Relaxed structures: Im-3m Nb(111) on Fm-3m VH2(111)

3 cells of Nb(111) on 7 of VH2(111), with [1-21] along [2-31]; the film is strained by −3.0% and −3.0% in the plane and +5.0% along its normal. The learned potential PET-MAD placed the film on the substrate, for up to three pairs of terminations. DFT then relaxed up to 6 Å on each side of the interface, with the rest of the substrate held and the rest of the film rigid, and the same atoms of each slab alone.

The interface (H56Nb39V28), relaxed in r2SCAN+rVV10:
123
Lattice="-1.4785 7.6824 0 -5.9139 -5.1216 0 0 0 34.56" pbc="T T F"
H -5.914 -3.425 6.566
H -4.435 -0.864 6.566
H -1.478 -0.864 6.566
H -5.914 1.697 6.566
H -2.957 1.697 6.566
H -4.435 4.258 6.566
H -1.478 4.258 6.566
V -4.434 -2.569 7.334
V -5.913 -0.009 7.334
V -2.956 -0.008 7.334
V -4.434 2.552 7.334
V -1.477 2.552 7.334
V -2.956 5.113 7.334
V -1.477 7.674 7.334
H -5.915 -1.716 7.86
H -2.958 -1.716 7.86
H -4.437 0.845 7.86
H -1.48 0.845 7.86
H -5.915 3.406 7.86
H -2.958 3.406 7.86
H -1.48 5.967 7.86
H -4.437 -2.563 9.074
H -5.916 -0.002 9.074
H -2.959 -0.002 9.074
H -0.002 -0.002 9.074
H -4.437 2.558 9.074
H -1.48 2.558 9.074
H -2.959 5.119 9.074
V -5.916 -1.708 9.682
V -2.959 -1.708 9.682
V -4.438 0.853 9.682
V -1.481 0.852 9.682
V -5.916 3.413 9.682
V -2.959 3.413 9.682
V -1.481 5.974 9.682
H -5.916 -3.417 10.273
H -4.438 -0.856 10.273
H -1.481 -0.856 10.273
H -5.916 1.705 10.273
H -2.959 1.705 10.273
H -4.438 4.265 10.273
H -1.481 4.265 10.273
H -5.914 -1.71 11.48
H -2.953 -1.727 11.482
H -4.435 0.852 11.492
H -1.496 0.856 11.482
H -5.914 3.411 11.492
H -2.958 3.412 11.492
H -1.465 5.984 11.482
V -5.924 -3.426 12.077
V -4.423 -0.862 12.077
V -1.478 -0.857 12.051
V -5.896 1.715 12.09
V -2.974 1.714 12.09
V -4.434 4.245 12.089
V -1.48 4.278 12.077
H -4.436 -2.574 12.645
H -5.904 0.002 12.646
H -1.486 2.565 12.646
H -2.952 0.006 12.671
H -7.386 2.55 12.673
H -2.966 5.118 12.672
H -4.435 2.559 12.793
H -5.881 -3.44 13.849
H -4.43 -0.818 13.848
H -1.512 4.25 13.849
H -1.476 -0.857 13.907
H -5.888 1.708 13.923
H -2.969 1.724 13.922
H -4.443 4.244 13.922
V -4.431 -2.505 14.444
V -5.963 -0.028 14.444
V -1.428 2.527 14.445
V -2.921 0.018 14.49
V -2.989 5.136 14.492
V -1.475 7.641 14.493
V -4.433 2.559 14.686
H -4.457 0.804 15.138
H -2.901 3.414 15.142
H -5.941 3.457 15.137
H -5.912 -1.708 15.335
H -2.995 -1.677 15.325
H -1.43 0.869 15.323
H -1.484 5.921 15.328
Nb -5.521 -3.645 16.694
Nb -4.417 -0.407 16.691
Nb -1.864 4.052 16.693
Nb -3.16 -2.648 17.246
Nb -6.462 1.14 17.243
Nb -2.177 1.502 17.241
Nb -4.422 2.559 18.347
Nb -1.466 -0.855 18.384
Nb -5.902 -1.706 18.629
Nb -5.403 -4.319 19.462
Nb -3.883 0.023 19.463
Nb -2.493 4.29 19.463
Nb -3.409 -2.576 20.388
Nb -6.387 0.872 20.389
Nb -1.972 1.692 20.387
Nb -1.455 -0.855 21.444
Nb -5.891 -1.711 21.496
Nb -4.413 2.556 21.451
Nb -5.399 -4.272 22.438
Nb -3.92 -0.004 22.438
Nb -2.442 4.264 22.438
Nb -3.426 -2.562 23.419
Nb -6.383 0.852 23.419
Nb -1.948 1.706 23.419
Nb -5.889 -1.705 24.428
Nb -1.454 -0.852 24.428
Nb -4.411 2.563 24.428
Nb -5.398 -4.267 25.381
Nb -3.919 0.001 25.381
Nb -2.441 4.269 25.381
Nb -3.427 -2.562 26.49
Nb -6.384 0.852 26.49
Nb -1.949 1.705 26.49
Nb -5.89 -1.706 27.349
Nb -1.454 -0.853 27.349
Nb -4.411 2.562 27.349
Nb -5.396 -4.259 28.11
Nb -3.918 0.009 28.11
Nb -2.439 4.277 28.11

The strained slab of Im-3m Nb(111) alone (Nb39), relaxed in r2SCAN+rVV10:
39
Lattice="-1.4785 7.6824 0 -5.9139 -5.1216 0 0 0 25.6" pbc="T T F"
Nb -5.391 -4.259 7.14
Nb -3.916 0.009 7.14
Nb -2.436 4.274 7.141
Nb -3.423 -2.553 7.885
Nb -6.38 0.862 7.885
Nb -1.944 1.714 7.885
Nb -5.888 -1.7 8.757
Nb -1.452 -0.846 8.758
Nb -4.409 2.568 8.757
Nb -5.396 -4.26 9.849
Nb -3.918 0.009 9.849
Nb -2.439 4.276 9.849
Nb -3.42 -2.554 10.765
Nb -6.377 0.861 10.765
Nb -1.942 1.714 10.765
Nb -5.88 -1.702 11.812
Nb -1.444 -0.848 11.812
Nb -4.401 2.566 11.812
Nb -5.387 -4.263 12.803
Nb -3.909 0.005 12.803
Nb -2.43 4.273 12.803
Nb -3.415 -2.553 13.784
Nb -6.372 0.861 13.784
Nb -1.936 1.715 13.784
Nb -5.878 -1.696 14.793
Nb -1.443 -0.843 14.793
Nb -4.399 2.572 14.793
Nb -5.387 -4.258 15.746
Nb -3.908 0.01 15.746
Nb -2.43 4.278 15.746
Nb -3.416 -2.554 16.855
Nb -6.373 0.861 16.855
Nb -1.937 1.714 16.855
Nb -5.878 -1.697 17.714
Nb -1.443 -0.844 17.714
Nb -4.4 2.571 17.714
Nb -5.385 -4.25 18.474
Nb -3.907 0.018 18.474
Nb -2.428 4.286 18.474
